Relaxed structures from a DFT study of the 180° domain wall on (10-10) in wurtzite Al0.917Sc0.083N

They can include metastable forms and reference structures, such as a clean host or a free molecule. Learned potentials proposed many of the starting structures, and made any amorphous part.

The alloy with the wall at one place (Al99N108Sc9), relaxed in r2SCAN+rVV10:
216
Lattice="9.986 0 -0.0089 0 9.4217 -0.001 -0.0225 1.5692 24.5307" pbc="T T T"
N 2.836 2.12 0.876
N 7.686 5.428 0.904
Al 9.614 5.424 0.939
N 2.771 5.55 0.893
Al 4.677 5.457 0.941
N 7.726 8.541 0.901
Al 9.65 8.554 0.936
Al 4.728 2.232 0.951
Al 9.607 2.261 0.979
N 2.725 8.546 0.965
Al 4.647 8.539 0.972
N 7.69 2.265 1.128
Al 7.144 0.63 1.843
N 0.261 0.696 1.822
Al 2.153 0.669 1.812
Sc 2.22 3.83 1.797
N 0.157 3.851 1.822
N 5.189 3.856 1.836
Al 7.124 3.897 1.846
N 0.232 6.985 1.83
Al 2.132 7.011 1.827
N 5.256 6.99 1.844
Al 7.145 6.995 1.803
N 5.255 0.669 1.851
N 7.797 0.527 3.582
N 2.705 0.696 3.641
Al 4.611 0.685 3.643
Al 9.67 0.656 3.623
Al 9.636 3.886 3.633
N 7.755 4 3.605
N 2.736 6.983 3.638
Al 4.639 6.979 3.636
N 7.734 6.994 3.604
Al 9.631 6.986 3.633
Al 4.63 3.86 3.677
N 2.748 3.85 3.786
Sc 7.211 2.242 4.512
N 0.195 2.272 4.532
N 5.129 2.269 4.528
N 0.257 5.433 4.543
Al 7.14 5.485 4.53
N 5.228 8.536 4.524
Al 7.143 8.505 4.543
Al 2.132 2.26 4.571
Al 2.148 5.437 4.572
N 5.23 5.429 4.558
N 0.259 8.534 4.555
Al 2.153 8.542 4.55
Al 4.582 2.269 6.33
N 7.778 5.545 6.291
Al 9.662 5.451 6.336
Al 4.649 8.537 6.323
Al 9.636 8.541 6.343
N 2.671 2.249 6.386
N 7.833 2.161 6.441
Al 9.692 2.248 6.373
N 2.712 5.436 6.369
Al 4.612 5.424 6.359
N 7.735 8.536 6.356
N 2.744 8.55 6.355
N 5.274 0.7 7.112
N 0.233 0.666 7.271
Al 2.122 0.672 7.274
Al 7.162 0.655 7.264
N 5.108 3.837 7.263
N 0.206 3.86 7.271
Al 2.139 3.858 7.258
Sc 7.198 3.864 7.316
N 0.252 6.999 7.269
Al 2.149 6.993 7.263
N 5.232 6.982 7.267
Al 7.143 7.007 7.269
N 2.639 0.684 9.089
Sc 4.721 0.692 9.09
N 7.677 0.679 9.112
Al 9.626 0.679 9.067
N 2.702 3.856 9.06
Al 4.608 3.869 9.095
Al 9.676 3.854 9.111
Al 4.648 6.947 9.083
N 2.742 6.973 9.052
N 7.739 6.957 9.08
Al 9.64 6.978 9.058
N 7.804 3.862 9.269
Al 2.117 2.291 9.944
N 0.218 2.242 9.965
Al 7.177 2.286 10.044
N 5.302 2.406 10.044
N 0.263 5.444 9.969
Al 2.155 5.425 9.977
N 5.226 5.405 9.996
Al 7.133 5.425 10.039
N 0.202 8.537 10.001
Al 2.112 8.507 9.959
Al 7.174 8.501 10.018
N 5.301 8.406 10.052
N 2.806 2.414 11.68
N 2.779 8.394 11.707
Al 9.623 2.239 11.767
Al 4.675 2.343 11.804
N 2.754 5.415 11.786
Al 4.645 5.407 11.82
N 7.737 5.432 11.836
Al 9.631 5.434 11.751
Al 4.654 8.467 11.8
N 7.724 8.54 11.836
Al 9.625 8.547 11.823
N 7.724 2.245 11.851
N 0.24 3.84 12.507
Al 2.152 3.865 12.619
Al 7.173 3.846 12.691
N 5.262 3.864 12.715
Al 2.148 6.942 12.671
N 0.224 6.971 12.691
N 5.224 6.953 12.713
Al 7.142 6.976 12.715
N 0.186 10.12 12.712
Sc 2.315 10.127 12.675
N 5.121 10.11 12.668
Al 7.119 10.104 12.695
N 2.288 3.812 14.507
Sc 0.155 3.824 14.555
Al 5.325 3.837 14.59
N 7.316 3.832 14.595
Al 0.315 7.006 14.592
N 2.247 6.978 14.576
Al 5.291 6.98 14.589
N 7.206 6.988 14.599
Al 0.313 10.085 14.611
Al 5.267 10.102 14.579
N 7.176 10.099 14.576
N 2.225 10.124 14.706
N 4.726 2.259 15.438
Al 2.822 5.374 15.404
N 4.731 5.409 15.444
Al 7.805 8.547 15.444
Al 7.773 2.212 15.484
Al 2.818 2.283 15.479
Al 7.788 5.449 15.482
N 9.651 5.547 15.522
Al 2.809 8.546 15.479
N 4.705 8.54 15.472
N 9.692 8.541 15.451
N 9.644 2.116 15.55
Al 5.296 2.249 17.246
N 2.16 5.283 17.17
Al 5.328 5.407 17.244
N 2.162 8.642 17.235
Al 0.309 2.225 17.313
N 2.206 2.257 17.284
N 7.192 2.259 17.287
Al 0.285 5.402 17.285
N 7.229 5.396 17.288
Al 5.337 8.549 17.271
Al 0.279 8.568 17.277
N 7.24 8.55 17.257
N 4.664 3.834 18.022
Al 2.775 3.812 18.137
Al 7.82 3.823 18.171
N 9.721 3.821 18.172
Sc 2.739 6.955 18.203
N 4.823 6.974 18.176
Al 7.81 6.981 18.171
N 9.751 6.981 18.208
Al 2.797 10.131 18.171
N 4.711 10.109 18.167
Al 7.795 10.112 18.171
N 9.69 10.106 18.21
Al 0.31 3.834 20.002
N 2.259 3.844 19.995
Sc 5.228 3.835 19.994
N 7.314 3.832 19.994
Al 5.331 7.007 20.003
N 7.24 6.988 19.97
Al 0.303 10.098 20.009
N 2.201 10.095 19.98
Al 5.295 10.084 19.983
N 7.201 10.102 19.957
Al 0.276 6.989 20.057
N 2.148 6.991 20.166
N 4.637 2.125 20.945
Al 2.762 2.225 20.895
Al 7.832 2.225 20.855
N 9.739 2.257 20.899
Al 7.836 5.431 20.866
N 9.732 5.395 20.92
N 4.716 8.547 20.897
Al 2.808 8.565 20.928
Al 7.79 8.556 20.884
N 9.682 8.56 20.916
Al 2.762 5.428 20.961
N 4.641 5.542 20.951
N 7.157 2.107 22.596
N 7.159 5.556 22.603
Al 5.283 2.173 22.696
Al 0.308 2.275 22.739
N 2.212 2.259 22.706
Al 5.289 5.488 22.699
Al 0.313 8.551 22.723
N 2.204 8.574 22.716
Al 5.303 8.557 22.715
N 7.193 8.552 22.682
Al 0.309 5.392 22.763
N 2.221 5.388 22.779
Al 7.782 7.017 23.548
Al 2.856 3.797 23.561
N 4.859 3.832 23.563
Sc 7.577 3.83 23.6
N 9.713 3.828 23.624
Al 2.804 7.016 23.568
N 4.722 7.007 23.596
N 9.711 6.985 23.582
Al 2.778 10.118 23.608
N 4.697 10.091 23.623
Al 7.799 10.079 23.55
N 9.724 10.116 23.58

The alloy with the wall at one place (Al99N108Sc9), relaxed in r2SCAN+rVV10:
216
Lattice="9.986 0 0.009 0 9.4217 -0.001 0.0216 1.5692 24.5344" pbc="T T T"
N 7.748 5.401 0.945
N 2.642 8.53 0.926
N 7.684 8.546 0.925
Sc 9.813 8.545 0.932
N 2.744 2.282 0.959
Al 4.665 2.278 0.957
N 7.728 2.269 0.961
Al 9.653 2.293 0.976
Al 4.678 5.393 0.961
Al 9.667 5.376 0.98
Al 4.641 8.545 0.955
N 2.779 5.405 1.078
Al 2.181 0.715 1.83
N 5.238 0.703 1.796
Al 7.137 0.692 1.803
N 0.257 3.833 1.845
N 5.269 3.833 1.833
Al 7.154 3.836 1.817
N 5.24 6.97 1.811
Al 7.147 6.977 1.807
N 0.307 0.837 1.923
Al 2.156 3.842 1.851
N 0.311 6.834 1.925
Al 2.184 6.946 1.901
N 2.813 0.556 3.583
Al 4.691 0.67 3.601
N 7.719 0.704 3.622
N 7.717 3.841 3.626
N 2.798 3.939 3.611
Al 4.679 3.862 3.641
Al 4.667 6.963 3.624
N 7.754 6.959 3.622
Al 9.615 0.725 3.677
Al 9.623 3.841 3.662
Al 9.647 6.938 3.683
N 2.766 6.983 3.694
N 5.32 8.531 4.4
Al 7.141 2.273 4.531
Al 7.156 5.404 4.53
N 0.216 8.548 4.537
Al 2.132 8.524 4.548
Al 7.191 8.537 4.502
Sc 2.227 2.247 4.58
N 0.149 2.283 4.579
N 5.194 2.258 4.561
N 0.259 5.386 4.572
Al 2.167 5.423 4.559
N 5.255 5.415 4.56
N 7.72 2.292 6.33
N 7.756 5.383 6.316
Al 4.683 2.294 6.428
Al 9.618 2.285 6.389
N 2.749 5.4 6.368
Al 4.661 5.38 6.377
Al 9.652 5.389 6.37
Sc 4.729 8.549 6.365
N 7.696 8.547 6.359
Al 9.644 8.548 6.372
N 2.642 8.557 6.373
N 2.797 2.267 6.548
Al 7.153 3.847 7.249
Al 7.173 6.915 7.24
N 0.242 6.966 7.247
N 0.238 0.707 7.253
Al 2.139 0.693 7.318
Al 7.168 0.749 7.252
N 0.25 3.84 7.283
Al 2.157 3.856 7.307
N 5.26 3.851 7.285
Al 2.14 6.964 7.254
N 5.293 0.808 7.376
N 5.288 6.851 7.352
N 7.801 0.846 8.997
N 7.804 6.821 8.989
N 2.726 0.68 9.132
Al 9.66 0.75 9.064
Al 4.653 3.843 9.095
N 7.747 3.844 9.053
Al 9.639 3.848 9.098
N 2.764 3.864 9.089
Al 9.666 6.915 9.061
N 2.735 6.971 9.06
Al 4.65 6.963 9.13
Al 4.649 0.709 9.154
N 0.242 2.286 9.944
Al 2.158 2.306 9.935
Al 7.162 2.309 9.927
Al 7.144 5.371 9.929
N 0.117 8.545 9.943
Al 2.112 8.511 9.934
N 5.233 2.289 9.988
N 0.268 5.396 9.971
Al 2.186 5.408 9.975
N 5.219 5.396 9.986
N 5.215 8.542 10.006
Sc 7.353 8.543 9.975
Al 0.325 2.309 11.835
N 7.311 2.287 11.814
N 2.229 2.407 11.79
N 7.268 5.398 11.811
N 2.178 8.4 11.78
Al 5.38 2.287 11.862
Al 0.356 5.403 11.863
N 2.277 5.404 11.863
Al 5.343 5.405 11.862
Al 0.285 8.511 11.855
Al 5.375 8.541 11.895
N 7.294 8.545 12.033
N 4.769 3.839 12.741
Al 2.869 3.867 12.727
Al 7.851 3.853 12.71
N 9.74 3.851 12.749
Al 2.852 6.946 12.716
Al 7.848 6.911 12.747
N 4.743 6.973 12.726
Sc 2.782 10.113 12.703
N 4.846 10.135 12.724
Al 7.869 10.175 12.75
N 9.738 6.95 12.767
N 9.804 10.131 12.753
Al 0.364 3.842 14.542
N 2.265 3.839 14.539
Al 5.363 3.836 14.543
N 7.263 3.854 14.512
N 7.193 6.806 14.485
Al 5.319 6.933 14.532
N 2.302 6.974 14.548
Al 5.358 10.172 14.538
N 7.24 10.282 14.51
Al 0.396 6.964 14.553
Al 0.371 10.132 14.592
N 2.252 10.129 14.691
Al 7.854 2.344 15.436
N 4.749 5.377 15.44
Sc 7.775 8.519 15.416
N 4.814 8.564 15.413
Al 2.854 2.294 15.475
N 4.747 2.288 15.451
N 9.762 2.288 15.47
Al 2.854 5.394 15.452
Al 7.849 5.367 15.452
N 9.762 5.405 15.456
Al 2.873 8.542 15.475
N 9.855 8.534 15.467
N 7.211 2.407 17.195
Al 5.358 5.394 17.231
Al 0.393 2.283 17.261
N 2.298 2.292 17.275
Al 5.33 2.309 17.253
Al 0.359 5.396 17.251
N 2.252 5.391 17.252
N 7.271 5.408 17.27
Al 0.419 8.545 17.267
N 2.319 8.545 17.285
Al 5.303 8.53 17.251
N 7.171 8.418 17.353
N 4.696 6.949 18.027
Al 2.831 6.953 18.146
Al 2.864 3.848 18.169
N 9.754 3.839 18.169
N 4.765 3.857 18.189
Al 7.847 3.866 18.175
Al 7.887 6.932 18.201
N 9.799 6.971 18.167
Al 2.872 10.138 18.166
N 4.814 10.133 18.187
Sc 7.785 10.141 18.216
N 9.868 10.122 18.165
Al 0.363 3.833 19.959
N 2.259 3.817 19.951
Al 5.356 3.808 20.003
N 7.27 3.827 19.995
Al 0.375 6.962 19.975
N 2.322 6.965 19.995
Sc 5.291 6.972 19.991
N 7.372 6.955 20.019
Al 0.39 10.131 19.974
N 2.287 10.149 19.959
Al 5.331 10.15 20.051
N 7.218 10.122 20.181
N 9.776 8.541 20.844
Al 2.86 2.279 20.884
N 4.754 2.282 20.917
Al 7.858 2.282 20.945
N 9.764 2.281 20.869
Al 2.844 5.339 20.884
Al 7.883 5.383 20.905
N 9.779 5.391 20.887
Al 7.876 8.534 20.93
Al 2.841 8.601 20.87
N 4.73 5.276 20.983
N 4.716 8.661 20.989
N 2.212 5.25 22.636
Al 0.341 8.576 22.634
N 2.204 8.692 22.615
Al 0.374 2.284 22.662
N 2.271 2.272 22.698
Al 5.356 2.273 22.728
N 7.245 2.288 22.737
Al 0.347 5.352 22.69
N 7.295 5.395 22.719
N 7.277 8.523 22.734
Al 5.382 5.378 22.75
Al 5.372 8.56 22.757
N 9.721 10.134 23.425
Al 2.869 3.804 23.588
N 4.794 3.826 23.617
Al 7.849 3.827 23.611
N 9.765 3.813 23.607
Sc 2.714 6.977 23.586
N 4.846 6.965 23.609
Al 7.869 6.966 23.596
N 9.859 6.976 23.593
Al 2.856 10.144 23.556
N 4.777 10.128 23.614
Al 7.828 10.124 23.569

The alloy with the wall at one place (Al99N108Sc9), relaxed in r2SCAN+rVV10:
216
Lattice="9.986 0 0 0 9.4217 0 0.0438 1.5666 24.5346" pbc="T T T"
N 7.743 5.402 0.948
N 2.636 8.531 0.924
N 7.68 8.547 0.927
Sc 9.808 8.547 0.927
N 2.738 2.283 0.956
Al 4.66 2.279 0.954
N 7.723 2.27 0.964
Al 9.648 2.294 0.972
Al 4.673 5.394 0.957
Al 9.662 5.377 0.976
Al 4.636 8.546 0.953
N 2.773 5.406 1.076
Al 2.175 0.716 1.827
N 5.233 0.705 1.792
Al 7.131 0.694 1.804
Al 2.149 3.843 1.847
N 5.264 3.834 1.827
Al 7.149 3.837 1.82
N 5.234 6.97 1.806
Al 7.141 6.978 1.808
N 0.301 0.838 1.93
N 0.251 3.833 1.852
N 0.304 6.836 1.931
Al 2.178 6.948 1.898
N 2.806 0.558 3.58
Al 4.686 0.673 3.596
N 7.711 0.706 3.626
N 7.711 3.842 3.632
N 2.79 3.94 3.606
Al 4.673 3.863 3.632
Al 4.661 6.963 3.618
N 7.746 6.959 3.625
Al 9.607 0.725 3.677
Al 9.616 3.842 3.665
Al 9.638 6.94 3.683
N 2.758 6.984 3.69
N 5.314 8.532 4.388
N 5.189 2.263 4.549
Al 7.134 2.273 4.533
Al 2.152 5.423 4.547
N 5.249 5.414 4.547
Al 7.147 5.406 4.53
Al 2.115 8.525 4.537
Al 7.182 8.538 4.5
N 0.203 8.55 4.55
Sc 2.212 2.249 4.57
N 0.138 2.28 4.593
N 0.247 5.389 4.583
N 7.722 2.288 6.34
N 7.755 5.389 6.324
Sc 4.695 8.549 6.347
Al 4.663 2.304 6.412
Al 9.611 2.28 6.406
N 2.741 5.399 6.353
Al 4.64 5.374 6.361
Al 9.641 5.394 6.385
N 7.696 8.547 6.362
N 2.621 8.559 6.361
Al 9.632 8.551 6.391
N 2.791 2.272 6.538
Al 7.162 0.744 7.227
Al 7.16 3.848 7.228
N 5.246 3.855 7.247
Al 7.16 6.922 7.213
Al 2.142 6.963 7.222
N 0.21 0.707 7.277
Al 2.145 0.697 7.29
N 5.262 0.809 7.302
N 0.233 3.839 7.268
Al 2.163 3.859 7.272
N 5.248 6.852 7.287
N 0.213 6.968 7.258
N 7.258 0.827 9.085
Al 5.349 3.848 9.139
N 7.275 3.842 9.116
N 2.27 3.869 9.137
N 7.255 6.843 9.069
Al 5.346 6.916 9.146
Al 0.375 6.967 9.148
N 2.306 6.96 9.1
Al 0.361 0.706 9.171
N 2.292 0.693 9.171
Al 5.348 0.754 9.159
Al 0.356 3.846 9.155
Al 2.859 2.308 9.983
N 4.753 2.297 10.034
Al 7.869 2.313 9.99
N 9.756 2.28 10.018
Al 2.858 5.409 10.017
N 4.748 5.388 10.041
Al 7.871 5.37 9.993
N 9.768 5.409 10.033
Al 2.883 8.516 9.984
N 4.833 8.544 10.017
Sc 7.788 8.542 10.021
N 9.846 8.541 10.024
N 2.221 2.412 11.748
Al 0.347 2.312 11.821
Al 5.389 2.289 11.824
N 7.298 2.289 11.8
Al 0.373 5.406 11.842
N 2.269 5.409 11.829
Al 5.365 5.401 11.83
N 7.268 5.398 11.79
N 2.256 8.412 11.758
Al 0.373 8.51 11.837
Al 5.368 8.542 11.878
N 7.257 8.545 12.014
N 4.777 3.839 12.732
Al 2.865 3.869 12.722
Al 7.85 3.853 12.722
N 9.749 3.853 12.743
Al 2.865 6.941 12.725
Al 7.854 6.921 12.745
N 4.759 6.962 12.722
Sc 2.783 10.133 12.726
N 4.85 10.143 12.718
N 9.831 10.125 12.743
Al 7.872 10.168 12.748
N 9.762 6.962 12.752
Al 0.366 3.842 14.541
N 2.27 3.837 14.534
Al 5.363 3.835 14.534
N 7.264 3.854 14.516
N 7.206 6.808 14.482
Al 5.329 6.931 14.524
N 2.306 6.973 14.548
Al 5.365 10.173 14.53
N 7.25 10.28 14.507
Al 0.398 6.965 14.551
Al 0.371 10.131 14.595
N 2.252 10.128 14.705
N 4.752 2.287 15.449
Al 7.858 2.343 15.437
N 4.755 5.377 15.438
N 9.767 5.405 15.449
Sc 7.779 8.519 15.422
N 4.822 8.563 15.409
Al 2.86 2.295 15.48
N 9.765 2.289 15.463
Al 2.86 5.393 15.452
Al 7.855 5.368 15.453
Al 2.88 8.54 15.478
N 9.857 8.532 15.463
N 7.214 2.405 17.196
Al 5.361 5.393 17.229
Al 0.395 2.283 17.262
N 2.3 2.294 17.277
Al 5.333 2.308 17.251
Al 0.362 5.396 17.252
N 2.255 5.39 17.251
N 7.274 5.408 17.27
Al 0.422 8.544 17.269
N 2.322 8.544 17.287
Al 5.306 8.53 17.25
N 7.173 8.418 17.357
N 4.699 6.949 18.026
Al 2.834 6.951 18.146
Al 2.866 3.849 18.171
N 9.755 3.839 18.162
N 4.767 3.857 18.188
Al 7.849 3.865 18.175
Al 7.889 6.932 18.203
N 9.801 6.97 18.16
Al 2.874 10.138 18.166
N 4.815 10.133 18.186
Sc 7.787 10.141 18.218
N 9.87 10.122 18.157
Al 0.363 3.833 19.96
N 2.259 3.817 19.951
Al 5.356 3.808 20.003
N 7.27 3.827 19.996
Al 0.375 6.962 19.977
N 2.322 6.965 19.996
Sc 5.291 6.972 19.99
N 7.372 6.954 20.02
Al 0.391 10.131 19.976
N 2.287 10.149 19.959
Al 5.331 10.15 20.051
N 7.217 10.122 20.183
N 9.775 8.541 20.837
Al 2.86 2.279 20.883
N 4.753 2.282 20.916
Al 7.857 2.282 20.947
N 9.763 2.281 20.861
Al 2.844 5.339 20.884
Al 7.882 5.383 20.906
N 9.778 5.391 20.88
Al 7.875 8.534 20.932
Al 2.84 8.601 20.87
N 4.73 5.275 20.982
N 4.715 8.661 20.987
N 2.209 5.25 22.635
Al 0.339 8.576 22.636
N 2.201 8.693 22.614
Al 0.372 2.284 22.665
N 2.268 2.272 22.697
Al 5.354 2.273 22.727
N 7.243 2.288 22.738
Al 0.344 5.352 22.692
Al 5.38 5.378 22.749
N 7.293 5.395 22.721
N 7.275 8.523 22.736
Al 5.37 8.56 22.756
N 9.718 10.134 23.419
Al 2.866 3.804 23.586
N 4.79 3.827 23.615
Al 7.847 3.827 23.614
N 9.763 3.813 23.602
Sc 2.71 6.978 23.584
N 4.841 6.966 23.606
Al 7.867 6.966 23.599
N 9.857 6.976 23.588
Al 2.852 10.145 23.554
N 4.773 10.129 23.612
Al 7.824 10.124 23.571

The alloy with the wall at one place (Al99N108Sc9), relaxed in r2SCAN+rVV10:
216
Lattice="9.986 0 0 0 9.4217 0 0.0438 1.5666 24.5346" pbc="T T T"
N 7.759 5.402 0.95
N 2.652 8.531 0.929
N 7.696 8.546 0.929
Sc 9.824 8.546 0.928
N 2.755 2.283 0.962
Al 4.677 2.279 0.959
N 7.739 2.27 0.965
Al 9.664 2.294 0.972
Al 4.69 5.395 0.962
Al 9.677 5.377 0.976
Al 4.652 8.546 0.957
N 2.791 5.406 1.081
Al 2.193 0.716 1.833
N 5.25 0.704 1.798
Al 7.149 0.693 1.807
N 5.281 3.833 1.833
Al 7.166 3.837 1.822
N 5.252 6.971 1.812
Al 7.159 6.978 1.812
N 0.318 0.838 1.929
N 0.269 3.834 1.851
Al 2.167 3.843 1.853
N 0.322 6.835 1.931
Al 2.196 6.948 1.904
N 2.826 0.557 3.585
Al 4.704 0.671 3.602
N 7.731 0.705 3.627
N 7.73 3.842 3.632
N 2.811 3.941 3.612
Al 4.692 3.863 3.639
Al 4.679 6.964 3.623
N 7.766 6.96 3.627
Al 9.627 0.726 3.675
Al 9.635 3.842 3.66
Al 9.659 6.94 3.681
N 2.778 6.984 3.695
N 5.332 8.532 4.401
Al 7.157 2.274 4.538
Al 7.17 5.406 4.537
Al 7.204 8.538 4.507
N 0.228 8.55 4.545
Sc 2.238 2.248 4.58
N 0.161 2.283 4.589
N 5.209 2.261 4.558
N 0.271 5.387 4.581
Al 2.179 5.424 4.559
N 5.27 5.416 4.556
Al 2.145 8.525 4.551
N 7.736 2.293 6.339
N 7.771 5.385 6.326
Al 4.697 2.298 6.418
Al 9.632 2.285 6.391
N 2.761 5.402 6.365
Al 4.672 5.379 6.367
Al 9.665 5.391 6.373
Sc 4.741 8.549 6.363
N 7.709 8.548 6.364
N 2.654 8.559 6.376
Al 9.655 8.55 6.372
N 2.812 2.268 6.545
N 0.246 0.707 7.273
Al 2.148 0.696 7.323
Al 7.193 0.749 7.264
N 0.265 3.839 7.294
Al 7.171 3.848 7.26
Al 2.173 3.858 7.308
N 5.276 3.854 7.277
N 5.306 6.845 7.341
Al 7.194 6.918 7.251
N 0.248 6.971 7.262
Al 2.146 6.965 7.257
N 5.314 0.814 7.362
N 7.821 0.829 9.02
N 7.815 6.845 9.01
N 2.728 0.693 9.128
Al 4.648 0.727 9.116
Al 9.694 0.736 9.089
Al 4.673 3.85 9.078
N 7.761 3.844 9.065
Al 9.664 3.845 9.1
N 2.772 3.872 9.083
Al 4.647 6.942 9.097
Al 9.69 6.939 9.076
N 2.732 6.961 9.054
N 0.278 2.287 10.006
Al 2.173 2.315 9.967
N 5.27 2.29 9.984
Al 7.17 2.306 9.957
N 0.285 5.4 10.004
Al 2.179 5.408 9.996
N 5.253 5.397 10.008
Al 7.16 5.377 9.963
N 0.196 8.545 10.009
Al 2.144 8.512 9.969
N 5.185 8.543 9.96
Sc 7.263 8.546 9.992
N 2.818 2.436 11.713
N 2.781 8.396 11.717
Al 4.686 2.338 11.77
N 7.748 2.274 11.771
Al 9.66 2.265 11.82
N 2.77 5.404 11.802
Al 4.661 5.396 11.809
N 7.77 5.408 11.761
Al 9.663 5.413 11.807
Al 4.654 8.496 11.766
Al 9.68 8.556 11.888
N 7.786 8.556 12.002
N 0.235 3.844 12.686
Al 2.165 3.874 12.67
N 5.282 3.852 12.681
Al 7.199 3.852 12.663
Al 2.193 6.937 12.677
Al 7.156 6.927 12.679
N 0.273 6.96 12.704
N 5.237 6.966 12.658
N 0.249 10.141 12.728
Sc 2.377 10.133 12.697
N 5.119 10.125 12.652
Al 7.122 10.17 12.678
N 7.298 3.858 14.543
N 7.208 6.815 14.52
N 7.172 10.289 14.52
Al 0.342 3.837 14.577
N 2.262 3.837 14.567
Al 5.372 3.838 14.565
Al 5.307 6.935 14.552
Al 0.399 6.963 14.592
N 2.325 6.969 14.577
Al 0.395 10.135 14.616
Al 5.281 10.169 14.564
N 2.299 10.129 14.741
Al 7.853 2.331 15.425
Al 2.865 5.388 15.449
N 4.752 5.374 15.439
Sc 7.792 8.54 15.382
N 4.798 8.554 15.419
Al 2.86 2.309 15.492
N 4.738 2.304 15.459
N 9.756 2.275 15.47
Al 7.866 5.375 15.455
N 9.765 5.407 15.46
Al 2.88 8.53 15.491
N 9.866 8.54 15.464
N 7.218 2.401 17.194
Al 5.368 5.392 17.234
Al 0.397 2.28 17.273
N 2.299 2.295 17.289
Al 5.339 2.309 17.259
Al 0.37 5.394 17.264
N 2.262 5.389 17.257
N 7.277 5.406 17.273
N 7.186 8.418 17.332
Al 0.424 8.544 17.279
N 2.32 8.54 17.3
Al 5.318 8.527 17.251
N 4.707 6.949 18.028
Al 2.87 3.849 18.178
N 9.76 3.838 18.166
N 4.772 3.857 18.192
Al 7.853 3.863 18.174
Al 2.84 6.95 18.152
Al 7.891 6.934 18.195
N 9.805 6.969 18.163
Al 2.877 10.136 18.17
N 4.822 10.13 18.186
Sc 7.789 10.136 18.214
N 9.872 10.121 18.164
Al 0.37 3.833 19.965
N 2.267 3.818 19.959
Al 5.365 3.808 20.007
N 7.278 3.826 19.997
Al 0.383 6.962 19.98
N 2.331 6.963 20.002
Sc 5.299 6.971 19.993
N 7.38 6.957 20.017
Al 0.398 10.13 19.981
N 2.295 10.148 19.964
Al 5.339 10.149 20.053
N 7.225 10.121 20.182
N 9.784 8.54 20.84
Al 2.868 2.278 20.888
N 4.763 2.281 20.919
Al 7.866 2.281 20.947
N 9.772 2.281 20.865
Al 2.853 5.339 20.89
Al 7.89 5.384 20.905
N 9.787 5.391 20.883
Al 7.884 8.534 20.933
Al 2.849 8.601 20.874
N 4.74 5.275 20.986
N 4.724 8.661 20.991
N 2.22 5.25 22.641
Al 0.351 8.575 22.638
N 2.213 8.692 22.619
Al 0.384 2.284 22.667
N 2.28 2.272 22.702
Al 5.366 2.272 22.73
N 7.255 2.287 22.74
Al 0.356 5.352 22.694
N 7.305 5.396 22.721
N 7.287 8.523 22.737
Al 5.392 5.378 22.753
Al 5.382 8.56 22.759
N 9.731 10.134 23.421
Al 2.879 3.804 23.591
N 4.804 3.826 23.619
Al 7.859 3.827 23.614
N 9.775 3.813 23.602
Sc 2.724 6.978 23.589
N 4.856 6.966 23.61
Al 7.879 6.966 23.6
N 9.869 6.976 23.589
Al 2.866 10.145 23.559
N 4.787 10.128 23.616
Al 7.838 10.124 23.573
